Relaxed structures: GaSi3 on amorphous ZrO2

The learned potential PET-MAD made the oxide and the electrode by melting and quenching. DFT then relaxed the atoms toward forces of 0.1 eV/Å.

A periodic stack of oxide and electrode (Ga20O84Si60Zr42), relaxed in r2SCAN:
206
Lattice="10.5 0 0 0 10.5 0 0 0 28.1597" pbc="T T T"
Zr 3.533 2.869 0.04
Zr 9.579 9.588 0.089
Zr 3.704 9.766 0.086
Zr 1.181 6.102 0.35
Zr 6.925 1.308 0.716
Zr 10.155 2.74 0.72
O 8.259 8.061 0.681
O 0.114 0.737 1.015
O 0.367 7.857 0.981
O 5.039 8.445 0.981
O 5.386 3.013 1.088
O 3.324 0.994 1.166
O 8.141 3.037 1.182
O 0.443 4.496 1.372
O 4.997 5.926 1.631
O 7.883 10.232 1.631
Zr 6.784 4.648 1.671
O 2.893 3.384 1.975
O 2.658 9.184 1.967
O 2.236 6.294 2.19
Zr 1.692 0.718 2.388
O 7.672 6.245 2.525
Zr 7.38 8.428 2.486
Zr 3.965 7.562 2.555
O 6.022 1.22 2.744
O 0.415 2.475 2.929
Zr 4.497 2.73 3.074
Zr 0.957 7.843 3.098
Zr 1.485 4.34 3.237
O 9.245 8.082 3.368
O 0.589 9.911 3.397
O 6.001 4.089 3.452
O 5.633 8.015 3.594
O 0.292 5.987 3.804
O 8.826 0.947 3.922
O 2.981 1.341 3.883
O 8.649 4.225 4.247
O 2.787 7.796 4.233
O 3.305 4.336 4.275
Zr 8.817 6.182 4.378
Zr 6.794 0.863 4.564
O 7.57 9.352 4.624
Zr 9.661 2.57 4.82
Zr 9.629 9.707 4.815
O 5.188 2.262 5.078
O 0.943 3.633 5.203
O 5.214 10.102 5.211
O 6.85 6.236 5.27
O 0.475 8.277 5.313
Zr 6.448 4.096 5.501
Zr 3.691 0.779 5.645
O 7.666 2.377 5.653
Zr 6.03 8.132 5.692
O 10.265 0.807 6.043
Zr 2.783 4.262 6.191
Zr 2.297 8.064 6.207
O 2.478 10.003 6.451
O 4.795 4.561 6.605
O 4.333 7.663 6.587
O 1.848 5.992 6.715
O 2.984 2.324 6.842
Si 9.135 6.733 7.199
Si 0.071 1.032 7.684
Si 8.03 4.744 7.767
Si 6.77 9.843 7.98
Si 0.73 6.145 8.05
Si 2.085 1.993 8.255
Ga 5.595 5.096 8.39
Si 9.058 2.701 8.458
Ga 4.16 7.369 8.668
Si 8.448 8.397 8.793
Si 7.139 1.495 8.894
Si 1.682 8.011 9.099
Si 10.446 9.652 9.086
Ga 1.336 4.091 9.222
Si 5.012 9.537 9.494
Si 3.643 0.938 9.638
Ga 5.255 2.781 9.742
Ga 3.602 4.875 10.018
Ga 8.295 4.941 10.248
Si 9.859 2.682 10.713
Si 0.215 0.46 11.073
Ga 7.955 7.768 11.074
Ga 7.721 0.737 11.157
Si 1.536 7.309 11.341
Si 9.906 6.29 11.495
Si 2.486 0.938 11.619
Ga 1.719 3.238 11.588
Ga 5.254 8.118 11.593
Ga 6.395 5.69 11.943
Ga 5.146 0.475 12.02
Si 3.547 6.226 12.028
Si 5.964 3.075 12.131
Si 8.272 3.141 12.522
Ga 7.936 9.396 12.999
Si 9.604 4.974 13.342
Si 1.405 8.621 13.265
Si 10.226 10.225 13.256
Si 0.932 3.664 13.8
Ga 3.085 10.259 13.816
Ga 3.005 4.866 14.056
Si 5.788 9.588 14.094
Si 5.094 3.756 14.355
Si 6.223 5.821 14.409
Si 0.066 1.605 14.63
Si 8.317 2.124 14.646
Si 8.417 5.746 15.147
Si 5.114 7.703 15.299
Ga 1.092 7.804 15.474
Si 6.678 0.763 15.554
Ga 3.084 0.853 16.06
Si 4.981 2.233 16.204
Si 8.448 3.712 16.33
Ga 3.172 5.388 16.492
Si 3.151 7.773 16.595
Si 0.847 1.234 16.79
Si 9.608 6.976 16.756
Si 0.909 5.277 17.263
Si 5.981 8.554 17.29
Ga 10.082 9.641 17.294
Si 7.716 10.08 17.282
Si 3.947 9.695 17.611
Si 10.294 3.206 17.761
Si 7.152 4.341 18.114
Si 4.852 4.75 18.059
Si 4.815 2.522 18.592
Si 8.341 6.297 18.72
Si 0.15 6.41 19.163
Si 6.4 7.443 19.302
Si 7.847 0.402 19.491
Si 6.935 2.581 19.671
Ga 1.816 4.627 19.753
Si 4.523 6.092 19.92
Si 3.946 10.09 19.922
Si 2.994 1.939 20.037
Si 9.929 3.466 20.16
Si 9.99 10.175 20.19
Si 0.769 8.244 20.282
Si 6.182 9.496 20.299
Si 3.088 7.97 20.362
Si 0.693 1.563 20.576
O 6.823 3.204 21.242
O 4.992 5.323 21.357
O 3.326 2.548 21.675
Zr 10.225 5.677 21.856
O 0.433 7.783 21.927
O 6.358 8.97 21.884
O 5.442 1.206 22.339
O 1.095 1.427 22.252
Zr 6.296 6.783 22.313
O 8.378 6.537 22.424
Zr 5.101 3.445 22.537
O 1.722 5.415 22.479
Zr 3.538 0.529 22.799
Zr 8.226 3.366 22.79
Zr 2.326 7.368 22.905
O 2.245 9.502 22.914
O 10.195 3.776 22.959
Zr 1.738 3.352 23.109
O 4.506 7.357 23.123
Zr 0.193 10.135 23.132
O 8.242 1.475 23.268
O 8.816 9.425 23.349
Zr 6.851 10.375 23.29
O 6.528 4.821 23.39
O 3.574 4.2 23.778
O 6.806 7.981 24.145
O 10.254 6.05 24.152
O 4.839 10.131 24.217
O 2.678 1.612 24.287
O 5.832 2.684 24.334
Zr 8.943 7.603 24.292
O 0.557 8.514 24.461
O 10.404 0.876 24.824
O 8.374 3.558 24.908
O 2.901 7.066 24.901
Zr 4.935 8.063 25.029
O 1.351 3.694 25.174
O 6.985 0.262 25.293
O 8.03 5.939 25.465
Zr 8.522 1.579 25.616
Zr 6.394 4.293 25.596
Zr 3.011 5.019 25.62
Zr 9.964 4.788 25.731
O 4.925 5.855 25.741
Zr 5.184 1.312 25.842
Zr 1.405 1.535 26.105
Zr 1.648 8.237 26.158
O 3.552 9.142 26.223
O 4.443 3.363 26.33
O 1.197 6.097 26.414
O 9.227 8.299 26.425
O 6.824 2.467 26.717
O 3.318 1.139 26.817
O 9.903 2.746 26.76
O 6.057 7.766 26.819
O 1.039 10.014 27.022
Zr 7.951 6.892 27.275
O 8.528 0.616 27.488
O 9.561 5.539 27.579
O 5.499 0.385 27.77
O 1.549 2.663 27.837
O 3.15 4.997 27.752
O 6.591 5.284 27.798
Zr 4.753 6.541 27.904
O 2.854 7.544 27.934

A periodic stack of oxide and electrode (Ga20O84Si60Zr42), relaxed in r2SCAN:
206
Lattice="10.5 0 0 0 10.5 0 0 0 28.2609" pbc="T T T"
O 8.007 7.002 0.02
Zr 3.695 0.08 0.111
Zr 6.865 0.875 0.084
Zr 1.671 3.387 0.392
Zr 6.575 5.551 0.657
O 2.731 1.665 0.762
O 2.79 6.662 0.925
O 0.148 1.968 1.098
Zr 8.928 3.089 1.11
Zr 8.871 8.754 1.253
Zr 1.608 8.325 1.365
O 5.145 0.887 1.488
O 0.083 4.471 1.458
O 7.077 2.424 1.572
O 10.268 7.022 1.663
O 8.227 0.167 1.888
O 2.984 3.881 2
O 3.069 9.746 2.018
O 8.07 4.881 2.097
O 0.125 9.535 2.157
O 5.462 5.206 2.337
Zr 3.681 2.019 2.605
O 7.71 7.86 2.57
Zr 3.41 5.805 2.739
Zr 10.46 0.913 2.829
Zr 9.956 5.576 3.093
Zr 6.902 1.025 3.23
O 9.063 2.311 3.28
O 2.207 7.671 3.326
O 1.783 1.62 3.358
O 5.328 2.749 3.549
O 5.74 9.801 3.472
O 4.688 7.275 3.74
Zr 6.723 4.342 3.833
O 1.344 5.335 3.832
Zr 3.806 9.181 3.879
Zr 6.911 8.309 4.308
O 3.947 0.838 4.548
O 3.719 4.913 4.528
O 9.879 7.163 4.451
O 7.962 10.145 4.534
O 8.8 4.611 4.561
O 6.86 6.24 4.808
O 10.414 0.565 4.938
O 7.157 2.24 4.951
O 2.277 9.491 5.184
Zr 1.258 7.574 5.252
Zr 1.989 1.124 5.404
O 0.645 3.032 5.41
Zr 9.186 2.601 5.514
Zr 1.939 4.549 5.63
Zr 4.846 6.186 5.672
O 5.762 4.288 5.779
O 5.14 8.371 5.82
Zr 5.143 2.309 5.865
O 3.151 2.833 5.965
Zr 8.855 6.129 6.136
O 2.819 6.565 6.108
O 8.073 8.088 6.113
Zr 9.087 9.895 6.183
O 0.37 5.823 6.353
O 0.299 8.815 6.65
O 8.575 4.076 6.915
O 8.962 1.239 7.02
Si 5.202 8.628 7.493
Si 6.036 0.267 7.927
Si 1.459 1.296 8.074
Si 0.982 9.401 8.164
Si 5.071 2.71 8.607
Si 8.774 4.087 8.582
Si 6.247 6.72 8.552
Si 3.042 8.371 8.565
Ga 8.339 0.531 8.874
Si 8.54 6.429 9.044
Si 0.266 3.038 9.13
Si 4.747 5 9.119
Ga 9.569 8.703 9.44
Si 2.804 6.184 9.546
Si 3.19 1.631 9.581
Si 7.206 2.795 9.796
Si 3.492 9.952 10.284
Si 5.759 10.165 10.278
Si 1.381 4.548 10.504
Si 10.027 1.365 10.589
Si 5.83 7.881 10.62
Si 5.975 4.381 11.028
Ga 7.856 5.882 11.36
Si 3.809 7.05 11.452
Ga 2.826 3.002 11.66
Ga 0.006 8.327 11.713
Ga 1.425 0.789 11.939
Si 8.402 2.363 11.92
Si 2.395 8.893 12.103
Ga 6.773 0.657 12.231
Ga 0.26 5.787 12.184
Si 7.024 7.948 12.662
Si 4.793 3.635 12.916
Ga 8.81 9.578 13.032
Si 4.055 5.79 13.421
Ga 8.886 6.619 13.616
Ga 9.169 3.84 13.705
Si 3.721 9.331 13.951
Si 1.804 5.644 14.082
Si 5.275 7.635 14.266
Ga 5.835 0.19 14.403
Si 1.373 1.209 14.386
Si 0.938 3.56 14.716
Si 9.862 0.036 14.949
Si 5.542 3.011 15.142
Si 7.838 3.438 15.68
Si 2.969 0.143 15.829
Si 6.663 8.821 15.798
Si 1.302 7.095 15.896
Ga 8.453 7.205 16.006
Si 3.24 8.301 16.119
Ga 3.953 4.502 16.279
Si 10.298 8.747 16.435
Si 8.904 1.458 16.515
Si 4.957 1.085 16.589
Si 1.739 3.836 17.028
Si 7.971 5.062 17.389
Si 0.595 1.827 17.483
Si 4.327 6.582 17.495
Si 5.912 9.774 17.847
Si 1.119 5.91 17.951
Ga 5.093 2.759 18.23
Si 8.049 0.274 18.372
Si 6.478 6.706 18.376
Si 2.276 0.694 18.815
Ga 10.191 9.264 18.823
Si 9.672 5.115 18.955
Si 2.908 3.064 19.096
Si 6.928 3.761 19.203
Si 10.139 2.859 19.289
Si 2.81 6.876 19.343
Ga 3.849 9.265 19.302
Ga 7.985 8.364 19.367
Si 8.132 1.866 20.089
Ga 3.927 4.916 20.432
Si 6.152 5.626 20.423
Si 0.996 10.453 20.612
Si 1.306 3.004 20.976
Ga 8.392 5.489 21.067
O 4.326 9.384 21.237
O 7.813 8.874 21.252
O 0.801 4.605 21.489
Si 9.922 1.407 21.588
O 5.257 2.482 21.931
Zr 9.771 8.659 21.999
O 3.44 4.645 22.322
Zr 6.065 9.307 22.302
O 8.192 3.985 22.426
Zr 1.994 6.106 22.406
O 9.272 6.521 22.443
O 1.17 7.951 22.452
O 9.631 0.125 22.773
Zr 2.75 9.351 22.823
Zr 3.54 2.658 22.883
O 6.978 0.466 23.077
Zr 10.118 3.88 23.098
Zr 6.725 2.666 23.197
O 3.562 7.234 23.207
O 2.48 0.938 23.263
O 6.524 7.565 23.272
O 4.587 9.748 23.747
O 1.104 5.212 23.986
O 9.371 8.525 24.208
O 5.792 4.431 24.28
Zr 5.155 6.48 24.313
O 0.051 2.392 24.36
Zr 8.524 6.566 24.427
Zr 8.562 0.103 24.538
O 5.089 1.968 24.484
O 1.764 9.527 24.667
O 2.826 3.107 24.779
O 9.113 4.611 24.844
O 7.972 2.029 24.892
Zr 1.58 1.139 25.132
Zr 5.101 0.147 25.46
O 6.992 9.7 25.469
O 6.932 6.657 25.624
O 10.253 0.123 25.799
Zr 1.994 4.742 25.78
O 3.92 5.537 25.803
O 4.771 8.047 25.832
Zr 0.438 8.52 25.885
O 1.887 7.063 25.953
Zr 9.33 2.986 26.123
Zr 4.888 3.478 26.117
O 9.714 6.844 26.061
O 3.24 0.62 26.341
O 0.822 2.803 26.681
O 5.698 1.739 26.93
Zr 6.648 8.177 26.989
Zr 3.514 7.178 27.182
O 3.23 3.683 27.299
O 6.049 4.372 27.497
O 1.173 5.205 27.552
O 5.404 9.852 27.55
O 8.488 1.898 27.672
O 8.913 4.394 27.672
O 2.61 8.918 27.857
O 7.877 9.557 27.931
Zr 9.953 6.126 28.028
O 0.089 8.328 27.959
O 5.378 7.069 28.233

A periodic stack of oxide and electrode (Ga20O84Si60Zr42), relaxed in r2SCAN:
206
Lattice="10.5 0 0 0 10.5 0 0 0 28.3487" pbc="T T T"
Zr 7.486 9.232 0.042
O 5.608 5.171 0.097
O 3.039 1.983 0.19
Zr 3.922 3.944 0.27
O 1.595 8.068 0.28
Zr 7.761 1.983 0.392
O 9.535 3.074 0.362
O 9.489 8.351 0.457
O 0.889 0.499 0.725
O 5.557 2.351 0.652
O 8.75 0.263 0.936
O 2.913 5.503 1.013
O 7.937 5.749 1.138
O 3.482 10.17 1.313
O 6.18 10.441 1.28
Zr 5.891 6.574 1.53
O 0.176 5.672 1.557
O 1.246 3.14 1.735
O 4.525 7.987 1.819
O 7.263 8.128 1.892
Zr 2.352 8.543 2.098
Zr 2.526 1.526 2.186
O 7.658 2.898 2.23
Zr 9.149 7.061 2.328
O 3.851 3.415 2.381
Zr 9.686 3.745 2.388
Zr 10.06 0.007 2.514
Zr 2.199 4.781 2.864
O 0.18 8.46 2.878
Zr 5.282 9.627 2.925
Zr 5.788 2.398 2.954
O 1.646 10.393 3.054
O 2.357 6.812 3.156
O 4.229 0.943 3.295
O 5.89 5.861 3.311
O 10.012 1.866 3.358
O 8.831 5.269 3.406
O 6.61 0.746 3.752
O 3.527 8.936 4.005
O 8.937 9.944 4.048
O 0.506 4.246 4.074
O 2.205 2.16 4.294
O 8.739 7.378 4.519
O 6.232 8.8 4.548
O 5.688 3.304 4.712
O 3.089 4.939 4.707
Zr 2.715 0.122 4.998
Zr 6.465 6.796 4.957
Zr 2.888 7.035 5.105
Zr 0.3 2.333 5.337
Zr 9.644 5.491 5.325
O 0.757 6.873 5.337
Zr 10.203 8.736 5.33
Zr 7.411 10.239 5.356
O 0.692 0.255 5.467
Zr 3.698 3.215 5.732
O 9.145 3.477 5.757
O 4.728 6.82 5.799
O 7.497 5.389 5.95
O 3.88 1.225 6.105
O 2.367 8.845 6.201
O 7.232 1.539 6.362
Zr 6.847 3.562 6.385
O 8.864 9.472 6.527
O 1.787 3.317 6.623
O 5.008 3.75 7.115
Si 1.317 4.499 7.775
Si 9.242 6.88 7.801
Si 2.391 8.512 7.847
Si 7.483 1.135 8.037
Si 6.931 7.567 7.98
Si 6.062 9.755 8.082
Si 9.78 1.561 8.151
Si 2.952 6.241 8.416
Si 0.307 8.368 8.811
Si 3.872 10.035 8.845
Ga 3.784 1.885 9.137
Si 5.194 6.449 9.205
Si 6.201 2.431 9.519
Si 8.934 5.358 9.54
Si 6.69 4.715 9.749
Si 10.289 10.409 9.694
Si 9.905 3.243 9.803
Si 1.833 3.22 9.907
Si 6.963 8.647 10.013
Si 1.441 6.935 10.287
Si 8.575 9.845 11.14
Ga 1.481 0.764 11.181
Si 5.131 7.85 11.187
Ga 3.837 9.987 11.332
Si 7.245 1.249 11.432
Si 10.009 6.202 11.495
Si 3.003 4.183 11.713
Si 8.777 3.022 11.929
Ga 3.194 6.603 11.938
Si 6.915 4.533 12.037
Si 9.608 8.281 12.641
Ga 1.618 8.725 12.575
Si 5.311 1.052 12.723
Si 4.983 3.419 12.716
Ga 6.62 6.83 12.931
Ga 10.351 1.439 13.081
Si 10.017 4.607 13.32
Ga 2.612 1.301 13.663
Si 1.762 4.253 13.687
Ga 2.203 6.665 14.286
Ga 4.76 7.263 14.706
Si 8.589 7.716 14.719
Ga 3.008 9.329 14.797
Si 5.948 0.49 14.893
Ga 5.006 4.639 14.873
Si 8.932 5.466 15.271
Si 9.851 1.029 15.363
Si 3.074 3.371 15.433
Si 7.683 1.807 15.742
Ga 6.654 8.845 15.718
Si 7.121 4.077 15.9
Ga 9.939 9.229 16.156
Ga 4.134 1.206 16.268
Ga 1.485 7.699 16.457
Ga 0.064 5.635 17.014
Si 0.667 1.754 17.133
Si 1.624 3.866 17.123
Ga 5.505 6.933 17.127
Ga 2.189 10.322 17.214
Si 7.488 1.379 18.073
Si 3.284 7.589 18.147
Si 6.615 9.536 18.124
Si 6.519 3.597 18.152
Si 4.532 2.36 18.38
Si 10.113 9.426 18.628
Si 9.703 1.175 18.797
Si 2.805 3.768 19.078
Si 6.226 5.717 19.196
Si 10.247 5.668 19.451
Si 4.778 8.937 19.499
Si 3.782 5.798 19.643
Si 1.796 9.148 19.553
Si 8.18 8.738 19.673
Si 4.944 0.697 19.957
Si 1.689 6.917 20.178
Si 8.151 6.531 20.399
Si 0.938 3.849 20.509
Si 10.353 1.802 20.929
Si 6.897 10.291 20.96
O 2.116 9.808 21.07
Ga 8.024 1.858 21.414
O 4.317 1.086 21.501
O 4.201 4.224 21.875
O 10.063 8.302 21.941
O 6.88 3.176 22.065
O 1.364 4.477 22.058
Zr 3.95 9.48 22.258
O 6.283 9.465 22.317
Zr 3.121 5.877 22.37
Zr 10.491 6.306 22.413
Zr 0.448 10.016 22.529
Zr 4.775 2.675 22.74
O 9.386 4.549 22.695
O 4.219 7.548 22.708
Zr 7.964 8.187 22.746
O 6.629 6.176 22.983
Zr 0.184 3.093 23.469
Zr 7.589 4.431 23.549
O 1.558 6.819 23.638
O 2.129 9.532 23.617
O 9.098 9.867 23.618
O 4.386 0.086 23.942
O 0.532 1.065 24.042
O 3.109 2.611 23.98
O 9.138 6.931 23.952
O 8.878 2.7 24.402
O 5.934 3.376 24.354
O 3.883 5.4 24.351
Zr 5.496 6.599 24.574
O 0.828 4.374 24.724
O 6.946 8.269 24.705
O 6.917 0.83 24.844
Zr 2.581 0.772 24.961
Zr 8.945 0.747 25.115
Zr 2.203 7.879 25.273
O 4.283 8.143 25.288
Zr 5.653 9.756 25.437
O 7.135 5.581 25.476
Zr 2.605 4.195 25.607
Zr 8.785 7.41 25.898
Zr 5.945 2.399 26.066
O 1.869 2.219 26.15
O 4.435 0.913 26.26
O 0.32 7.842 26.27
O 1.962 9.792 26.29
O 2.417 6.239 26.419
O 8.751 9.429 26.505
O 4.37 3.632 26.614
O 10.105 1.018 26.816
O 7.412 3.284 27.102
O 9.55 5.79 27.067
O 6.889 0.789 27.329
O 7.312 7.337 27.407
O 5.513 9.249 27.409
O 1.706 4.207 27.582
Zr 7.635 5.249 27.61
Zr 0.211 9.552 27.593
Zr 0.877 2.312 27.943
Zr 0.979 6.17 27.985
Zr 4.695 0.477 28.301

A periodic stack of oxide and electrode (Ga20O84Si60Zr42), relaxed in r2SCAN:
206
Lattice="10.5 0 0 0 10.5 0 0 0 28.1332" pbc="T T T"
O 5.99 3.879 0.024
O 8.52 3.091 0.148
Zr 7.591 5.29 0.067
O 8.059 0.075 0.177
Zr 6.638 1.85 0.265
Zr 3.837 9.55 0.322
Zr 4.013 5.865 0.534
O 10.367 1.364 0.97
O 8.223 7.309 1.059
O 0.403 3.887 1.222
O 10.347 9.126 1.228
O 2.498 0.015 1.342
O 3.479 7.732 1.322
O 5.026 1.47 1.638
O 3.19 4.308 1.692
O 0.318 6.644 1.667
O 5.525 9.18 1.791
O 8.009 4.695 2.007
O 5.407 6.143 2.054
O 7.471 1.768 2.171
Zr 9.201 2.884 2.18
Zr 0.848 0.151 2.421
Zr 1.297 5.117 2.622
Zr 9.385 7.801 2.732
Zr 3.757 2.539 2.807
Zr 6.322 0.217 3.062
O 8.17 9.54 3.101
Zr 4.488 7.819 3.155
O 2.067 1.551 3.413
Zr 6.658 5.235 3.392
O 10.001 1.422 3.539
O 10.279 4.003 3.621
O 2.8 6.479 3.568
O 5.159 3.786 3.726
O 0.224 9.192 3.905
O 7.95 6.788 3.978
O 0.14 6.474 4.132
O 2.365 3.92 4.235
O 4.792 1.201 4.256
O 3.157 9.027 4.255
O 5.734 9.134 4.41
O 7.378 1.06 4.725
O 7.658 4.014 4.721
O 5.353 6.455 4.672
Zr 8.982 10.401 4.832
Zr 0.79 2.549 4.914
Zr 1.598 7.77 4.973
Zr 3.757 5.092 5.153
Zr 9.391 5.255 5.333
Zr 6.181 2.655 5.471
Zr 4.267 10.129 5.736
Zr 6.864 7.672 5.78
O 10.304 0.99 5.996
O 8.258 9.018 6.011
O 0 3.898 6.145
O 2.729 6.487 6.165
O 4.771 3.851 6.263
O 8.057 6.209 6.54
O 5.535 0.956 6.793
O 5.238 8.551 6.835
Si 2.452 1.979 7.302
Si 1.918 9.378 7.261
Ga 0.042 7.453 7.416
Si 0.515 0.725 7.518
Si 7.275 3.319 7.98
Ga 3.081 6.312 8.113
Si 5.126 7.508 8.191
Si 5.847 1.535 8.366
Si 2.103 4.136 8.405
Ga 8.271 6.067 8.55
Ga 5.841 5.131 8.635
Ga 0.059 5.135 9.102
Ga 9.396 0.63 9.255
Si 3.721 1.523 9.279
Ga 8.945 8.444 9.275
Si 2.011 8.691 9.529
Si 7.097 0.183 9.805
Ga 8.876 3.392 9.793
Si 5.776 8.713 10.061
Si 3.786 9.97 10.337
Si 3.062 3.442 10.399
Si 4.566 5.139 10.697
Ga 2.662 6.712 10.85
Si 0.412 9.748 10.978
Ga 10.374 1.684 11.304
Si 0.442 6.078 11.263
Si 9.568 7.907 11.549
Si 6.779 0.853 12.065
Si 8.079 3.921 12.121
Si 6.05 7.652 12.124
Si 1.638 2.986 12.171
Si 5.83 4.406 12.533
Si 3.474 9.924 12.63
Si 3.782 7.543 12.821
Si 8.678 1.827 12.935
Si 5.27 2.297 13.127
Si 0.804 4.917 13.201
Si 5.728 9.665 13.208
Si 8.133 7.29 13.259
Si 3.063 1.635 13.423
Ga 0.981 9.979 13.378
Si 9.03 5.154 13.834
Si 2.515 6.143 14.278
Si 10.128 1.041 14.638
Ga 5.423 5.728 14.588
Ga 1.646 8.345 15.148
Ga 4.386 7.912 15.366
Si 7.741 8.238 15.35
Ga 5.857 1.833 15.5
Si 5.984 9.821 15.508
Si 3.269 1.796 15.719
Ga 3.552 4.485 15.85
Ga 8.868 10.136 16.047
Si 8.373 4.673 16.092
Si 1.003 1.788 16.43
Ga 3.37 9.975 16.52
Si 7.191 6.6 16.893
Si 7.213 2.864 17.208
Si 1.675 3.882 17.158
Si 0.846 7.263 17.16
Si 10.313 5.18 17.26
Si 4.998 5.796 17.409
Si 8.354 0.914 17.983
Si 3.01 7.074 18.094
Si 0.098 1.143 18.485
Si 5.939 4.121 18.843
Si 7.943 7.708 18.878
Si 3.18 9.347 18.924
Si 10.24 7.999 19.092
Si 2.602 3.622 19.349
Si 9.652 4.621 19.428
Si 7.325 9.908 19.473
Ga 5.072 0.277 19.556
Si 0.95 9.86 19.64
Si 7.591 5.574 19.826
Ga 5.008 7.522 19.87
Si 0.508 2.821 19.985
Si 4.586 2.585 20.088
Si 2.823 5.85 20.087
Si 0.553 6.175 20.325
O 0.635 9.954 21.348
O 7.446 2.23 21.437
O 0.323 2.465 21.621
O 7.473 5.686 21.558
O 5.138 7.688 21.945
O 5.437 0.013 21.951
Zr 7.391 0.35 22.055
O 2.69 1.042 22.054
O 0.124 6.16 22.05
Zr 6.886 3.818 22.35
Zr 0.551 8.138 22.375
O 4.931 4.47 22.463
O 2.384 4.631 22.594
Zr 7.014 7.269 22.694
O 2.47 8.228 22.745
O 8.112 8.926 22.665
Zr 3.517 2.869 22.84
Zr 3.903 6.196 22.775
Zr 0.414 4.17 22.879
Zr 3.777 10.015 22.862
Zr 0.728 0.798 22.99
O 9.197 1.029 23.224
O 8.791 4.076 23.452
O 1.472 2.498 23.922
O 5.789 6.359 24.021
O 10.464 9.11 23.95
O 4.229 1.258 24.158
O 6.482 3.048 24.151
O 7.013 0.19 24.256
O 8.404 7.033 24.349
O 2.036 10.459 24.375
O 4.479 9.081 24.608
O 0.536 4.991 24.669
O 3.309 6.736 24.688
Zr 8.277 2.029 24.804
O 3.669 3.726 24.808
Zr 8.531 9.215 24.823
Zr 9.05 5.332 25.261
Zr 2.348 8.726 25.527
Zr 5.396 0.247 25.683
Zr 2.607 1.8 25.746
O 9.146 0.374 25.801
O 9.476 3.229 25.833
Zr 5.244 7.213 25.806
Zr 2.249 5.377 25.899
O 1.032 7.102 25.857
Zr 5.458 3.663 25.951
O 6.697 8.769 25.959
O 7.218 4.939 26.091
O 6.846 1.863 26.315
O 3.337 10.43 26.53
O 4.339 5.357 26.647
O 4.452 2.087 26.715
O 1.86 3.551 26.723
O 0.874 1.274 26.764
O 3.777 8.014 26.943
O 9.108 8.507 26.912
O 1.224 9.109 27.24
O 9.503 5.648 27.265
Zr 0.085 2.996 27.556
Zr 10.072 10.364 27.597
O 6.145 6.864 27.696
O 5.654 10.326 27.694
Zr 0.297 7.317 27.85
O 2.05 6.007 27.883
Zr 7.251 8.761 28.056
